Relaxed surfaces of TiNb3N6 (P21/m)

Miller indices refer to the conventional cell with roughly a = 8.4 Å, b = 3.1 Å, c = 8.6 Å, beta = 108.1°. A slab's termination, or an adsorbate's site, needn't be the most stable one. Unless it was free, the lattice is the bulk crystal's, which may come from another functional.

A (20-1) slab with N2Ti2 beyond the crystal's formula (38 N, 18 Nb and 8 Ti atoms), relaxed in r2SCAN:
64
Lattice="3.051 0 0 0 16.6823 0 0 0 29.4128" pbc="T T F"
N 2.288 7.644 7.758
Ti 0.763 6.666 8.398
N 0.763 10.565 9.097
Ti 2.288 9.072 9.174
N 0.763 13.494 9.173
N 2.288 16.379 9.192
N 0.763 2.511 9.419
N 2.288 5.301 9.41
Nb 2.288 12.109 9.357
N 0.763 7.738 9.9
Nb 0.763 15.321 10.026
Nb 2.288 1.396 10.224
Nb 0.763 4.244 10.348
N 2.288 9.259 11.23
N 2.288 11.965 11.228
N 0.763 0.49 11.407
Nb 2.288 7.17 11.362
N 2.288 14.822 11.503
N 2.288 3.349 11.554
Nb 0.763 10.525 11.639
N 0.763 5.89 11.895
Ti 0.763 13.899 12.601
Ti 2.288 0.048 13.074
N 2.288 7.535 13.366
Nb 2.288 3.02 13.49
N 0.763 1.578 13.62
N 0.763 10.159 13.58
N 2.288 13.038 13.768
N 0.763 15.35 13.832
Nb 0.763 6.272 14.03
N 0.763 4.301 14.071
Nb 2.288 9.156 14.741
Nb 0.763 11.963 14.672
N 2.288 0.136 15.342
Nb 2.288 14.848 15.383
N 2.288 5.769 15.581
N 0.763 8.082 15.645
N 2.288 2.859 15.793
N 2.288 10.961 15.832
Nb 0.763 1.417 15.923
N 0.763 13.584 16.046
Ti 0.763 4.389 16.339
Ti 2.288 7.221 16.812
N 2.288 15.229 17.517
Nb 2.288 10.595 17.773
N 0.763 1.088 17.858
N 0.763 6.298 17.91
N 2.288 3.948 18.005
Nb 0.763 13.949 18.051
N 0.763 9.155 18.184
N 0.763 11.861 18.183
Nb 2.288 0.193 19.065
Nb 0.763 3.041 19.189
Nb 2.288 5.798 19.387
N 2.288 13.381 19.513
N 2.288 1.926 19.994
N 0.763 15.818 20.002
Nb 0.763 9.01 20.056
N 0.763 4.74 20.22
N 2.288 7.625 20.24
Ti 0.763 12.047 20.239
N 2.288 10.554 20.316
Ti 2.288 14.453 21.015
N 0.763 13.476 21.655

A (20-1) slab (36 N, 18 Nb and 6 Ti atoms), relaxed in r2SCAN:
60
Lattice="3.051 0 0 0 16.6823 0 0 0 26.4605" pbc="T T F"
N 0.763 3.104 7.588
N 0.763 5.952 7.747
Ti 2.288 1.556 7.773
N 2.288 8.791 7.785
Nb 2.288 4.64 7.909
N 0.763 11.581 7.941
N 0.763 0.28 8.127
N 2.288 14.427 8.215
Nb 0.763 7.838 8.638
Nb 2.288 10.603 8.775
Nb 0.763 13.424 8.869
Nb 2.288 16.208 9.582
N 2.288 1.689 9.686
N 2.288 4.385 9.779
N 0.763 9.561 9.984
N 2.288 7.244 10.125
N 2.288 12.328 10.098
Nb 0.763 2.966 10.166
N 0.763 14.989 10.367
Ti 0.763 6.37 11.239
Ti 2.288 9.152 11.63
N 2.288 16.646 11.749
Nb 2.288 12.135 12.014
N 0.763 2.678 12.083
N 0.763 10.674 12.163
N 2.288 5.448 12.369
N 0.763 7.787 12.449
Nb 0.763 15.388 12.411
N 0.763 13.42 12.544
Nb 2.288 1.548 13.092
Nb 0.763 4.451 13.368
N 2.288 9.261 13.917
Nb 2.288 7.293 14.05
N 2.288 14.894 14.011
N 0.763 0.551 14.091
N 2.288 12.007 14.298
N 2.288 3.32 14.378
Nb 0.763 10.546 14.447
N 0.763 6.035 14.712
Ti 0.763 13.529 14.831
Ti 2.288 16.311 15.222
N 2.288 7.692 16.093
Nb 2.288 3.033 16.295
N 0.763 15.437 16.335
N 0.763 10.353 16.363
N 2.288 13.12 16.476
N 0.763 1.613 16.681
N 0.763 4.31 16.775
Nb 0.763 6.473 16.879
Nb 2.288 9.257 17.591
Nb 0.763 12.077 17.686
Nb 2.288 14.843 17.823
N 0.763 8.254 18.246
N 2.288 5.719 18.333
N 2.288 11.1 18.52
Nb 0.763 1.358 18.551
N 2.288 0.046 18.713
Ti 0.763 4.443 18.688
N 0.763 13.89 18.676
N 2.288 2.894 18.873

A (20-1) slab with N4Ti2 beyond the crystal's formula (40 N, 18 Nb and 8 Ti atoms), relaxed in r2SCAN:
66
Lattice="3.051 0 0 0 16.6823 0 0 0 29.5633" pbc="T T F"
N 2.288 16.185 7.543
Ti 0.763 15.334 8.324
N 0.763 2.269 8.393
Ti 2.288 1.044 8.735
N 0.763 3.502 8.868
N 0.763 6.109 9.337
N 2.288 8.837 9.372
N 2.288 14.168 9.444
Nb 2.288 4.839 9.496
N 0.763 11.549 9.539
N 0.763 16.568 9.729
Nb 0.763 7.864 10.266
Nb 2.288 10.54 10.377
Nb 0.763 13.297 10.495
N 2.288 1.659 10.97
Nb 2.288 16.264 11.259
N 2.288 4.348 11.376
Nb 0.763 2.863 11.609
N 0.763 9.596 11.589
N 2.288 7.257 11.712
N 2.288 12.4 11.668
N 0.763 14.994 11.907
Ti 0.763 6.28 12.773
Ti 2.288 9.119 13.227
N 2.288 0.023 13.3
N 0.763 2.694 13.569
Nb 2.288 12.144 13.62
N 0.763 10.689 13.74
N 2.288 5.423 13.947
N 0.763 7.737 14.002
Nb 0.763 15.431 14.001
N 0.763 13.446 14.11
Nb 2.288 1.605 14.647
Nb 0.763 4.394 14.917
N 2.288 9.235 15.453
N 0.763 0.576 15.616
Nb 2.288 7.25 15.563
N 2.288 14.944 15.561
N 2.288 11.992 15.824
Nb 0.763 10.537 15.943
N 2.288 3.305 15.995
N 0.763 5.975 16.263
Ti 0.763 13.562 16.336
Ti 2.288 16.401 16.79
N 2.288 7.687 17.656
N 0.763 10.281 17.895
N 0.763 15.424 17.852
Nb 2.288 3.136 17.954
N 2.288 13.085 17.974
N 0.763 1.651 18.188
Nb 0.763 6.417 18.304
N 0.763 4.339 18.593
Nb 2.288 9.384 19.068
Nb 0.763 12.141 19.187
Nb 2.288 14.817 19.297
N 2.288 6.113 19.834
N 2.288 11.132 20.025
Nb 0.763 1.16 20.067
N 0.763 8.513 20.119
N 0.763 13.844 20.191
N 2.288 16.572 20.227
N 2.288 2.497 20.695
Ti 0.763 4.955 20.829
N 2.288 3.73 21.17
Ti 2.288 7.347 21.239
N 0.763 6.496 22.02

A (20-1) slab with N4Ti2 beyond the crystal's formula (40 N, 18 Nb and 8 Ti atoms), relaxed in r2SCAN:
66
Lattice="3.051 0 0 0 16.6823 0 0 0 29.4128" pbc="T T F"
N 2.288 7.541 7.741
N 0.763 12.814 7.954
Ti 0.763 6.569 8.385
Nb 2.288 11.981 9.034
N 0.763 13.659 9.002
N 0.763 10.373 9.072
Ti 2.288 8.956 9.15
N 2.288 16.379 9.215
N 0.763 2.47 9.428
N 2.288 5.224 9.399
N 0.763 7.641 9.885
Nb 0.763 15.319 10.094
Nb 2.288 1.352 10.228
Nb 0.763 4.192 10.346
N 2.288 11.855 11.069
N 2.288 9.179 11.209
N 0.763 0.459 11.432
Nb 2.288 7.125 11.381
N 2.288 14.746 11.507
N 2.288 3.339 11.569
Nb 0.763 10.539 11.555
N 0.763 5.874 11.908
Ti 0.763 13.861 12.613
Ti 2.288 0.051 13.091
N 2.288 7.527 13.371
Nb 2.288 3.015 13.494
N 0.763 10.188 13.528
N 0.763 1.574 13.626
N 2.288 12.976 13.757
N 0.763 15.332 13.83
Nb 0.763 6.269 14.038
N 0.763 4.302 14.08
Nb 2.288 9.185 14.703
Nb 0.763 11.934 14.71
N 2.288 0.135 15.333
Nb 2.288 14.851 15.375
N 2.288 5.788 15.582
N 0.763 8.143 15.656
N 2.288 2.863 15.787
Nb 0.763 1.422 15.919
N 2.288 10.932 15.885
N 0.763 13.592 16.042
Ti 0.763 4.386 16.322
Ti 2.288 7.258 16.8
N 2.288 15.245 17.505
N 0.763 1.098 17.844
N 0.763 6.374 17.905
Nb 2.288 10.58 17.858
N 2.288 3.978 17.981
Nb 0.763 13.995 18.031
N 0.763 11.94 18.203
N 0.763 9.265 18.343
Nb 2.288 0.245 19.067
Nb 0.763 3.085 19.185
Nb 2.288 5.8 19.319
N 2.288 13.479 19.528
N 2.288 1.967 19.985
N 0.763 15.896 20.014
N 0.763 4.74 20.198
N 2.288 10.746 20.341
Ti 0.763 12.163 20.262
N 2.288 7.46 20.411
Nb 0.763 9.138 20.379
Ti 2.288 14.551 21.028
N 2.288 8.306 21.459
N 0.763 13.579 21.671
